Relaxed surfaces of TcRe3C2 (Pmn21)

Miller indices refer to the conventional cell with roughly a = 2.8 Å, b = 4.9 Å, c = 9.8 Å. A slab's termination, or an adsorbate's site, needn't be the most stable one. Unless it was free, the lattice is the bulk crystal's, which may come from another functional.

A (010) slab with C2Re2Tc2 beyond the crystal's formula (C10Re14Tc6), relaxed in PBEsol:
30
Lattice="2.8285 0 0 0 9.8019 0 0 0 25.1356" pbc="T T F"
Re 1.414 1.049 7.377
Tc 1.414 3.82 7.364
C 1.414 7.331 7.461
C 0 2.445 8.006
Re 0 5.992 8.074
Tc 0 8.705 8.062
Re 0 1.059 9.687
Re 0 3.823 9.685
C 0 7.345 9.743
C 1.414 2.446 10.527
Re 1.414 5.951 10.531
Re 1.414 8.732 10.529
Re 1.414 1.062 12.168
Tc 1.414 3.829 12.17
C 1.414 7.347 12.164
C 0 2.446 12.971
Re 0 5.963 12.968
Tc 0 8.73 12.965
Re 0 1.05 14.605
Re 0 3.831 14.607
C 0 7.347 14.609
C 1.414 2.444 15.392
Re 1.414 5.96 15.448
Re 1.414 8.724 15.451
Re 1.414 1.091 17.062
Tc 1.414 3.804 17.074
C 1.414 7.346 17.13
C 0 2.43 17.674
Re 0 5.95 17.759
Tc 0 8.721 17.771

A (010) slab with ReTc3 beyond the crystal's formula (C18Re28Tc12), relaxed in PBEsol:
58
Lattice="5.6569 0 0 0 9.8019 0 0 0 25.1356" pbc="T T F"
Re 4.242 0.995 7.412
Re 1.415 1.061 7.39
Tc 1.416 3.82 7.378
Tc 4.242 3.869 7.385
C 1.415 7.322 7.447
C 2.845 2.445 8.003
C 5.641 2.444 8.001
Re 0.012 5.957 8.106
Re 2.819 5.955 8.105
Tc 0.031 8.726 8.085
Tc 2.799 8.729 8.084
Re 0.006 1.069 9.698
Re 2.823 1.069 9.697
Re 0.005 3.822 9.695
Re 2.824 3.822 9.695
C 2.841 7.345 9.702
C 5.645 7.346 9.702
C 1.415 2.447 10.541
C 4.243 2.446 10.537
Re 1.413 5.952 10.527
Re 4.244 5.955 10.52
Re 1.414 8.73 10.521
Re 4.244 8.728 10.513
C 1.413 7.347 12.149
Re 1.414 1.062 12.176
Re 4.244 1.061 12.174
Tc 1.414 3.828 12.181
Tc 4.244 3.828 12.179
C 4.244 7.348 12.153
C 2.83 2.446 12.987
C 5.656 2.447 12.983
Re 2.829 5.963 12.96
Re 5.656 5.962 12.962
Tc 2.829 8.729 12.955
Tc 5.656 8.729 12.957
Re 2.829 1.051 14.609
Re 5.656 1.054 14.616
Re 2.829 3.829 14.615
Re 5.656 3.827 14.623
C 0 7.347 14.599
C 2.828 7.348 14.595
C 1.402 2.444 15.433
C 4.255 2.445 15.433
Re 1.42 5.97 15.439
Re 4.236 5.97 15.438
Re 1.419 8.723 15.441
Re 4.238 8.723 15.44
Re 1.424 1.054 17.03
Re 4.231 1.056 17.03
Tc 1.444 3.828 17.051
Tc 4.212 3.825 17.051
C 1.398 7.345 17.132
C 4.258 7.345 17.134
C 2.828 2.421 17.689
Re 0 5.896 17.724
Re 2.828 5.962 17.745
Tc 2.827 8.721 17.757
Tc 0.001 8.77 17.75

A (010) slab with Re2Tc2 beyond the crystal's formula (C8Re14Tc6), relaxed in PBEsol:
28
Lattice="2.8285 0 0 0 9.8019 0 0 0 25.1356" pbc="T T F"
Re 1.414 1.072 7.385
Tc 1.414 3.807 7.375
C 0 2.442 8.069
Re 0 5.901 8.201
Tc 0 8.781 8.196
C 1.414 7.341 8.775
Re 0 1.07 9.737
Re 0 3.817 9.734
Re 1.414 5.933 10.507
Re 1.414 8.746 10.502
C 1.414 2.445 10.584
C 1.414 7.35 12.076
Re 1.414 1.069 12.2
Tc 1.414 3.822 12.203
Re 0 5.97 12.936
Tc 0 8.723 12.933
C 0 2.449 13.06
Re 0 1.033 14.628
Re 0 3.845 14.633
C 0 7.346 14.551
Re 1.414 5.971 15.398
Re 1.414 8.718 15.402
C 0 2.44 16.36
Re 1.414 1 16.934
Tc 1.414 3.88 16.94
C 1.414 7.343 17.066
Re 0 5.973 17.751
Tc 0 8.708 17.76

A (010) slab with ReTc3 beyond the crystal's formula (C18Re28Tc12), relaxed in PBEsol:
58
Lattice="2.8285 0 0 0 19.6038 0 0 0 25.1356" pbc="T T F"
Re 1.414 1.068 7.386
Tc 1.414 3.896 7.381
Re 1.414 10.773 7.39
Tc 1.414 13.602 7.358
C 1.414 17.136 7.459
C 0 2.47 7.979
C 0 12.214 7.972
Tc 0 8.717 8.118
Re 0 15.788 8.063
Tc 0 18.51 8.056
Re 0 5.957 8.154
Re 0 1.078 9.689
Re 0 3.84 9.69
C 0 7.342 9.703
Re 0 10.848 9.678
Re 0 13.615 9.67
C 0 17.151 9.736
C 1.414 2.45 10.536
Re 1.414 8.72 10.534
C 1.414 12.246 10.515
Re 1.414 15.753 10.516
Re 1.414 18.541 10.525
Re 1.414 5.958 10.553
Re 1.414 1.064 12.172
Tc 1.414 3.829 12.186
C 1.414 7.352 12.168
Re 1.414 10.864 12.161
Tc 1.414 13.629 12.155
C 1.414 17.145 12.154
C 0 2.452 12.982
Re 0 5.965 12.985
Tc 0 8.728 12.97
C 0 12.244 12.966
Re 0 15.765 12.953
Tc 0 18.532 12.959
Re 0 1.045 14.608
Re 0 3.833 14.623
C 0 7.351 14.621
Re 0 10.864 14.594
Re 0 13.626 14.589
C 0 17.146 14.6
C 1.414 2.444 15.4
C 1.414 12.248 15.431
Re 1.414 15.752 15.44
Re 1.414 18.514 15.447
Re 1.414 5.978 15.466
Re 1.414 8.744 15.465
Re 1.414 10.87 16.99
Tc 1.414 13.628 17.009
Re 1.414 1.076 17.064
Tc 1.414 3.798 17.088
C 1.414 17.118 17.141
C 1.414 7.371 17.18
C 0 2.421 17.676
Re 0 15.679 17.733
Re 0 5.964 17.763
Tc 0 8.803 17.764
Tc 0 18.499 17.767

A (010) slab with C4Re2Tc4 beyond the crystal's formula (C20Re26Tc12), relaxed in PBEsol:
58
Lattice="2.8285 0 0 0 19.6038 0 0 0 25.1356" pbc="T T F"
Re 1.414 1.037 7.367
Tc 1.414 3.843 7.363
Tc 1.414 13.535 7.396
C 1.414 7.395 7.499
C 1.414 17.092 7.466
C 0 2.435 7.983
Re 0 5.956 8.064
Tc 0 8.657 8.124
C 0 12.259 8.116
Re 0 15.778 8.1
Tc 0 18.504 8.063
Re 0 1.061 9.676
Re 0 3.831 9.678
C 0 7.393 9.739
Re 0 10.866 9.687
Re 0 13.63 9.714
C 0 17.135 9.744
C 1.414 2.448 10.517
Re 1.414 5.968 10.514
C 1.414 12.238 10.528
Re 1.414 15.756 10.542
Re 1.414 18.539 10.522
Re 1.414 8.759 10.554
Re 1.414 1.067 12.154
Tc 1.414 3.837 12.162
C 1.414 7.352 12.166
Re 1.414 10.87 12.161
Tc 1.414 13.628 12.179
C 1.414 17.158 12.169
C 0 2.451 12.959
Re 0 5.967 12.964
Tc 0 8.731 12.974
C 0 12.254 12.975
Re 0 15.771 12.992
Tc 0 18.536 12.955
Re 0 1.056 14.588
Re 0 3.836 14.599
C 0 7.345 14.61
Re 0 10.865 14.626
Re 0 13.658 14.594
C 0 17.141 14.617
C 1.414 2.438 15.383
Re 1.414 5.96 15.447
C 1.414 12.287 15.405
Re 1.414 18.533 15.422
Re 1.414 8.729 15.455
Re 1.414 15.767 15.461
Re 1.414 1.08 17.033
Tc 1.414 13.553 17.02
C 1.414 17.169 17.025
Tc 1.414 3.803 17.065
C 1.414 7.335 17.142
Re 1.414 10.852 17.071
C 0 12.289 17.64
C 0 2.392 17.665
Tc 0 18.445 17.743
Re 0 5.936 17.758
Tc 0 8.736 17.771

A (010) slab with Re8Tc4 beyond the crystal's formula (C16Re32Tc12), relaxed in PBEsol:
60
Lattice="2.8285 0 0 0 19.6038 0 0 0 30.038" pbc="T T F"
Re 0 9.357 8.146
Re 1.414 7.306 8.862
Re 1.414 10.956 9.717
Re 1.414 1.116 9.849
Tc 1.414 3.979 9.806
Tc 1.414 13.799 9.81
C 0 2.545 10.437
C 0 12.384 10.403
Tc 0 8.839 10.545
Re 0 6.01 10.57
Re 0 15.863 10.605
Tc 0 18.642 10.587
Re 0 1.147 12.139
Re 0 10.986 12.132
Re 0 13.757 12.124
Re 0 3.899 12.156
C 0 7.436 12.154
C 0 17.253 12.151
C 1.414 2.533 12.988
Re 1.414 6.046 12.992
Re 1.414 8.834 12.975
C 1.414 12.355 12.96
Re 1.414 15.865 13.003
Re 1.414 18.628 12.994
Re 1.414 1.159 14.631
Tc 1.414 3.922 14.629
C 1.414 7.438 14.609
Re 1.414 10.967 14.599
Tc 1.414 13.733 14.624
C 1.414 17.254 14.627
C 0 2.538 15.439
Re 0 6.058 15.416
Tc 0 8.828 15.401
C 0 12.352 15.415
Re 0 15.869 15.445
Tc 0 18.629 15.437
C 0 7.436 17.049
Re 0 10.947 17.03
Re 0 1.162 17.066
Re 0 3.927 17.063
Re 0 13.733 17.059
C 0 17.254 17.092
C 1.414 2.553 17.914
Re 1.414 6.054 17.907
Re 1.414 8.805 17.875
C 1.414 12.337 17.874
Re 1.414 15.883 17.911
Re 1.414 18.656 17.934
Re 1.414 1.159 19.458
Tc 1.414 3.95 19.474
Re 1.414 10.912 19.456
Tc 1.414 13.734 19.489
C 1.414 7.456 19.602
C 1.414 17.276 19.65
Re 0 6.029 20.196
Tc 0 8.889 20.229
Tc 0 18.69 20.243
Re 0 15.846 20.327
Re 0 12.198 21.168
Re 1.414 14.245 21.894

A (010) slab with C2Re4 beyond the crystal's formula (C10Re16Tc4), relaxed in PBEsol:
30
Lattice="2.8285 0 0 0 9.8019 0 0 0 25.1419" pbc="T T F"
Re 0 1.047 7.38
Re 0 3.84 7.372
C 0 7.341 7.458
C 1.414 2.446 7.969
Re 1.414 5.977 8.074
Re 1.414 8.706 8.073
Re 1.414 1.067 9.691
Tc 1.414 3.818 9.691
C 1.414 7.343 9.751
C 0 2.441 10.53
Re 0 5.961 10.53
Tc 0 8.727 10.526
Re 0 1.046 12.168
Re 0 3.829 12.164
C 0 7.341 12.17
C 1.414 2.44 12.972
Re 1.414 5.947 12.974
Re 1.414 8.73 12.978
Re 1.414 1.06 14.612
Tc 1.414 3.827 14.616
C 1.414 7.341 14.612
C 0 2.442 15.391
Re 0 5.968 15.45
Tc 0 8.719 15.451
Re 0 1.076 17.067
Re 0 3.805 17.069
C 0 7.347 17.173
C 1.414 2.44 17.684
Re 1.414 5.948 17.762
Re 1.414 8.741 17.769

A (010) slab with C2Re8 beyond the crystal's formula (C18Re32Tc8), relaxed in PBEsol:
58
Lattice="5.6569 0 0 0 9.8019 0 0 0 25.1419" pbc="T T F"
Re 2.829 1 7.409
Re 5.656 1.048 7.397
Re 5.655 3.838 7.387
Re 2.829 3.885 7.401
C 0 7.341 7.449
C 1.426 2.446 7.969
C 4.23 2.446 7.973
Re 1.394 5.948 8.101
Re 4.262 5.946 8.101
Re 1.396 8.73 8.098
Re 4.26 8.732 8.098
Re 1.408 1.073 9.703
Re 4.248 1.073 9.704
Tc 1.407 3.812 9.703
Tc 4.249 3.812 9.703
C 1.425 7.344 9.707
C 4.232 7.343 9.707
C 0 2.441 10.546
C 2.828 2.442 10.54
Re 0.001 5.963 10.525
Re 2.827 5.964 10.513
Tc 0.001 8.727 10.522
Tc 2.827 8.724 10.51
Re 0 1.048 12.178
Re 2.827 1.048 12.175
Re 0 3.829 12.174
Re 2.827 3.829 12.171
C 0.002 7.342 12.155
C 2.827 7.342 12.157
C 1.416 2.441 12.985
C 4.241 2.441 12.987
Re 1.416 5.949 12.967
Re 4.242 5.949 12.964
Re 1.415 8.73 12.971
Re 4.242 8.73 12.968
Re 1.415 1.063 14.629
Re 4.242 1.062 14.617
Tc 1.415 3.823 14.632
Tc 4.242 3.826 14.62
C 1.415 7.343 14.602
C 4.243 7.342 14.596
C 0.011 2.443 15.435
C 2.818 2.443 15.434
Re 2.834 5.974 15.438
Re 5.652 5.974 15.438
Tc 2.836 8.713 15.439
Tc 5.651 8.713 15.439
Re 2.848 1.047 17.041
Re 5.638 1.045 17.041
Re 2.847 3.829 17.044
Re 5.64 3.831 17.044
C 0.013 7.347 17.169
C 2.817 7.347 17.173
C 4.243 2.44 17.693
Re 1.414 5.901 17.733
Re 4.244 5.949 17.745
Re 1.414 8.786 17.741
Re 4.244 8.739 17.755

A (010) slab with Re4 beyond the crystal's formula (C8Re16Tc4), relaxed in PBEsol:
28
Lattice="2.8285 0 0 0 9.8019 0 0 0 25.1419" pbc="T T F"
Re 0 1.205 7.31
Re 0 3.963 7.505
Re 1.414 8.884 8.024
C 1.414 2.524 8.059
C 0 7.47 8.121
Re 1.414 6.043 8.379
Re 1.414 1.027 9.686
Tc 1.414 3.741 9.809
Tc 0 8.659 10.414
C 0 2.365 10.591
Re 0 5.795 10.623
Re 0 0.954 12.135
C 0 7.244 12.067
Re 0 3.718 12.262
Re 1.414 8.619 12.88
Re 1.414 5.854 13.007
C 1.414 2.343 13.075
Re 1.414 0.894 14.519
C 1.414 7.266 14.551
Tc 1.414 3.758 14.728
Tc 0 8.642 15.333
Re 0 5.928 15.456
Re 0 1.142 16.763
C 1.414 2.569 17.021
Re 0 3.983 17.118
C 0 7.425 17.083
Re 1.414 8.864 17.637
Re 1.414 6.106 17.832
